Relaxed structures: HfS2 on Mo0.25W0.75Se2

In the stack, the two sheets are strained by up to about 3% to share a cell.

The stack (Hf13Mo4S26Se32W12), relaxed in r2SCAN+rVV10:
87
Lattice="13.1542 0 0 -6.5771 11.3919 0 0 0 23.6527" pbc="T T F"
Se 0 1.899 6.993
Se 3.289 1.899 6.996
Se 6.577 1.899 6.993
Se 9.866 1.899 6.997
Se -1.644 4.746 6.993
Se 1.644 4.746 6.993
Se 4.933 4.747 6.993
Se 8.221 4.747 6.993
Se -3.289 7.595 6.992
Se 0 7.595 6.995
Se 3.289 7.595 6.993
Se 6.577 7.595 6.996
Se -4.933 10.443 6.993
Se -1.644 10.443 6.992
Se 1.645 10.442 6.993
Se 4.933 10.443 6.993
Mo 0 0 8.667
Mo 6.578 0 8.664
W -1.639 2.851 8.666
W 1.639 2.851 8.666
W 4.939 2.851 8.666
W 8.216 2.851 8.666
Mo -3.29 5.697 8.665
W -0.001 5.689 8.664
Mo 3.288 5.695 8.666
W 6.577 5.69 8.666
W -4.928 8.548 8.665
W -1.65 8.547 8.662
W 1.65 8.546 8.663
W 4.927 8.547 8.666
W -3.288 11.386 8.665
W 3.289 11.385 8.666
Se 0 1.899 10.342
Se 3.291 1.899 10.336
Se 6.58 1.898 10.339
Se 9.865 1.898 10.337
Se -1.648 4.749 10.337
Se 1.642 4.746 10.338
Se 4.933 4.746 10.342
Se 8.22 4.749 10.34
Se -3.289 7.598 10.333
Se -0.002 7.594 10.327
Se 3.287 7.591 10.338
Se 6.577 7.596 10.336
Se -4.93 10.445 10.338
Se -1.641 10.443 10.332
Se 1.646 10.439 10.335
Se 4.933 10.441 10.341
S 11.441 0.756 13.782
S 1.825 1.63 13.783
S 5.367 2.509 13.784
S 8.911 3.381 13.783
S -0.698 4.259 13.786
S 2.841 5.136 13.784
S 6.382 6.01 13.782
S -3.232 6.886 13.788
S 0.311 7.766 13.792
S 3.853 8.644 13.784
S 7.392 9.515 13.784
S -2.222 10.393 13.79
S 1.321 11.273 13.787
Hf 0.31 0.17 15.214
Hf 3.852 1.047 15.215
Hf 7.394 1.923 15.215
Hf 10.935 2.799 15.215
Hf 1.322 3.674 15.215
Hf 4.864 4.551 15.214
Hf 8.404 5.428 15.215
Hf -1.208 6.304 15.216
Hf 2.334 7.179 15.215
Hf 5.875 8.057 15.215
Hf -3.738 8.934 15.216
Hf -0.195 9.809 15.216
Hf 3.346 10.686 15.215
S 5.874 0.462 16.645
S 9.417 1.339 16.646
S -0.196 2.213 16.645
S 3.347 3.091 16.645
S 6.886 3.967 16.644
S -2.725 4.843 16.644
S 0.816 5.719 16.645
S 4.358 6.596 16.646
S 7.899 7.471 16.645
S -1.713 8.349 16.644
S 1.828 9.224 16.645
S 5.369 10.101 16.645
S -4.244 10.978 16.645
